Relaxed structures from a DFT study of C on O's site in a stack of amorphous Al2O3 between W(110) electrodes with 6.2 more O per nm²

They can include metastable forms and reference structures, such as a clean host or a free molecule. Learned potentials proposed many of the starting structures, and made any amorphous part.

A periodic cell (Al66CO112W80), relaxed in r2SCAN:
259
Lattice="10.3903 0 0 -0.9665 10.9352 0 0.2203 -0.4904 27.9733" pbc="T T T"
W 0.596 2.874 0.033
W 5.245 6.971 0.03
W 5.087 9.619 0.002
W 3.204 2.235 0.126
W 5.705 4.173 0.078
W 2.702 7.658 0.064
W 9.473 4.622 2.15
W 6.599 8.018 2.133
W 9.008 10.082 2.127
W 6.334 10.728 2.145
W 4.662 0.494 2.189
W 2.016 1.185 2.216
W 9.711 1.889 2.18
W 7.093 2.534 2.197
W 4.4 3.245 2.224
W 1.734 3.949 2.175
W 6.831 5.272 2.17
W 4.163 5.97 2.241
W 1.501 6.674 2.181
W 9.259 7.351 2.158
W 3.923 8.707 2.24
W 1.265 9.403 2.171
W 0.778 0.163 4.439
W 8.534 0.841 4.424
W 5.861 1.524 4.441
W 3.186 2.206 4.438
W 0.547 2.896 4.425
W 8.273 3.58 4.423
W 5.629 4.256 4.446
W 2.958 4.954 4.438
W 0.294 5.638 4.417
W 8.045 6.324 4.393
W 5.395 6.997 4.423
W 2.709 7.698 4.435
W 0.061 8.376 4.411
W 7.801 9.052 4.41
W 5.143 9.739 4.419
W 2.474 10.427 4.462
W 9.506 4.593 6.629
W 4.162 6.019 6.645
W 1.525 6.655 6.648
W 9.242 7.324 6.644
W 6.605 8.051 6.632
W 4.659 0.547 6.703
W 2.016 1.208 6.725
W 9.733 1.851 6.7
W 7.105 2.544 6.699
W 4.402 3.243 6.666
W 1.748 3.926 6.678
W 6.836 5.301 6.652
W 3.933 8.734 6.651
W 1.297 9.417 6.676
W 9.034 10.064 6.685
W 6.368 10.767 6.658
W 5.618 4.267 8.708
W 8.119 6.227 8.8
W 5.407 7.169 8.839
W 2.708 7.75 8.845
W 0.048 8.316 8.797
W 5.288 9.823 8.795
W 8.625 0.718 8.927
W 0.434 2.884 8.939
W 8.186 3.603 8.895
W 2.954 4.905 8.861
W 0.251 5.619 8.892
W 7.887 9.04 8.938
W 0.95 0.129 8.953
W 5.756 1.614 8.953
W 2.614 10.406 8.995
W 3.141 2.302 9.089
O 4.729 5.513 10.01
O 6.622 3.164 10.136
O 2.021 6.262 10.075
O 6.843 0.436 10.201
O 1.471 1.636 10.19
O 7.038 7.212 10.239
O 9.204 2.222 10.309
C -0.612 9.558 10.296
O 0.353 4.317 10.393
O 4.111 1.105 10.53
O 2.965 3.875 10.726
O 2.585 8.979 10.727
Al 4.336 8.425 10.969
Al 4.179 5.119 11.66
Al 1.389 4.386 11.822
Al 1.019 9.499 11.772
Al 6.902 0.026 11.898
Al 8.762 9.763 11.946
Al 9.557 1.93 12.109
O 4.961 6.941 12.052
Al 6.882 7.04 12.087
O 8.634 0.228 12.191
O 5.363 9.314 12.171
Al 3.946 1.117 12.308
O 8.29 8.126 12.341
O 5.33 4.037 12.431
O 7.927 5.622 12.4
O 0.717 2.809 12.483
O 0.756 7.923 12.544
Al 7.11 4.111 12.759
O 2.809 5.337 12.763
O 0.395 5.563 12.789
Al 9.544 6.824 12.779
O 2.241 10.499 12.798
O 5.671 0.833 12.905
O 8.197 2.712 12.961
O -0.317 10.285 12.984
O 3.311 2.498 13.263
Al 1.844 6.736 13.284
Al 5.008 8.21 13.62
O 3.226 8.073 13.757
Al 1.518 2.361 13.984
O 6.441 7.248 14.045
Al 4.752 3.435 14.105
O 10.07 1.355 14.275
Al 2.409 9.548 14.338
O 6.534 4.061 14.438
Al 5.751 0.344 14.647
Al 8.51 2.047 14.636
O 9.31 7.236 14.556
Al 0.721 -0.191 14.761
O 5.389 9.569 14.797
O 2.052 0.998 14.95
O 1.583 6.529 15.116
O 0.883 9.203 15.09
O 4.884 1.923 15.205
O 1.309 3.628 15.263
Al 7.7 7.314 15.266
O 7.181 1.165 15.412
O 3.984 4.447 15.398
O 3.288 10.56 15.511
O 8.813 3.464 15.648
Al 2.315 5.023 15.616
Al 0.276 7.647 15.629
Al 7.394 4.456 15.889
Al 3.357 1.071 16.106
O 7.867 6.009 16.439
O 7.339 8.653 16.392
O 9.542 10.505 16.429
Al -0.035 3.541 16.486
Al 5.639 9.108 16.513
Al 6.087 2.009 16.701
O 6.195 3.739 16.886
O 4.466 7.992 17.135
Al 4.528 4.24 17.176
O 9.78 7.773 17.193
O 0.149 5.105 17.279
Al 8.724 9.243 17.348
O 2.775 5.17 17.365
O 0.036 2.232 17.518
O 4.314 2.199 17.483
O 2.37 0.639 17.578
Al 0.482 0.647 17.946
O 5.342 10.198 17.906
Al 9.07 6.13 17.984
O 7.106 1.678 18.07
Al 3.732 6.734 18.139
O 5.136 5.594 18.227
O 2.406 8.242 18.396
O 8.234 10.49 18.48
Al 3.878 9.318 18.607
O 8.168 4.552 18.671
Al 1.425 5.245 18.663
Al 3.471 1.26 18.782
Al 7.626 0.208 18.925
O 7.811 6.939 19.13
Al 7.67 2.937 19.21
Al 6.598 5.377 19.279
O 0.192 6.418 19.333
Al 0.99 8.054 19.457
O 4.162 -0.155 19.625
O 2.877 6.051 19.601
O -0.05 9.378 19.643
O 0.961 1.07 19.76
O 6.06 3.583 19.756
O 3.304 2.556 19.949
O 0.887 4.061 19.851
O 4.556 8.243 19.919
O 8.447 1.632 20.072
Al 1.56 2.573 20.419
O 6.163 10.513 20.596
Al 3.339 7.207 20.831
Al 0.879 -0.336 20.855
Al -0.2 5.217 20.895
Al 7.848 7.128 20.911
Al 4.814 3.158 20.963
O 6.464 5.978 21.01
O 1.775 7.993 21.102
Al 5.501 9.004 21.287
O 8.995 4.088 21.435
Al 4.012 0.037 21.454
Al 8.313 0.636 21.485
O 9.443 6.799 21.569
O 3.925 4.521 21.792
O 9.795 -0.297 21.868
O 2.266 0.165 21.935
O 4.826 1.581 21.873
O 7.157 8.462 21.883
O 1.139 5.557 22.05
O 4.005 9.63 22.14
O 1.661 2.753 22.179
O 4.379 7.134 22.265
O 6.156 3.726 22.352
Al 5.383 5.514 22.396
Al 0.712 7.314 22.397
Al 2.318 4.375 22.525
Al 7.909 3.475 22.563
O 7.594 1.7 22.687
Al 8.481 9.146 23.117
O -0.104 8.68 23.201
Al 5.883 2.018 23.286
Al 1.531 1.326 23.399
Al 3.635 8.41 23.517
O 2.168 7.244 23.729
O 5.918 5.836 24.069
O 0.019 2.148 24.199
O 7.587 10.419 24.161
O 5.709 0.485 24.25
O 3.09 1.637 24.28
O 8.038 3.807 24.313
O 2.571 4.527 24.26
O 8.148 7.786 24.347
O 5.295 8.635 24.37
O 2.55 9.659 24.395
O 0.95 -0.071 24.453
O 5.279 3.123 24.647
O -0.098 5.341 24.659
Al 0.794 9.257 24.75
Al 5.952 10.267 24.83
Al 4.074 0.3 24.911
Al 9.72 3.624 24.923
Al 1.588 6.026 24.928
Al 6.515 7.312 24.907
Al 3.538 3.229 25.003
Al 9.767 0.574 25.09
Al 6.502 4.47 25.213
Al 9.221 6.706 25.373
O 0.418 7.599 25.567
O 7.664 5.841 25.859
O 8.691 1.591 26.171
O 5.139 4.885 26.541
O 8.804 10.209 26.547
O 6.905 -0.338 26.598
O 4.287 0.5 26.647
O 2.748 3.008 26.567
O 2.199 5.754 26.598
O 6.369 7.937 26.629
O 1.057 9.688 26.622
O 10.216 3.613 26.661
W 0.263 7.87 27.743
W 8.402 2.949 27.83
W 8.668 0.378 27.864
W 3.252 4.486 27.93
W 8.236 5.781 27.893
W 8.133 8.443 27.915
W 2.678 9.784 27.949
W 0.907 -0.22 27.963
W 5.991 1.022 27.955
W 0.426 5.249 27.964
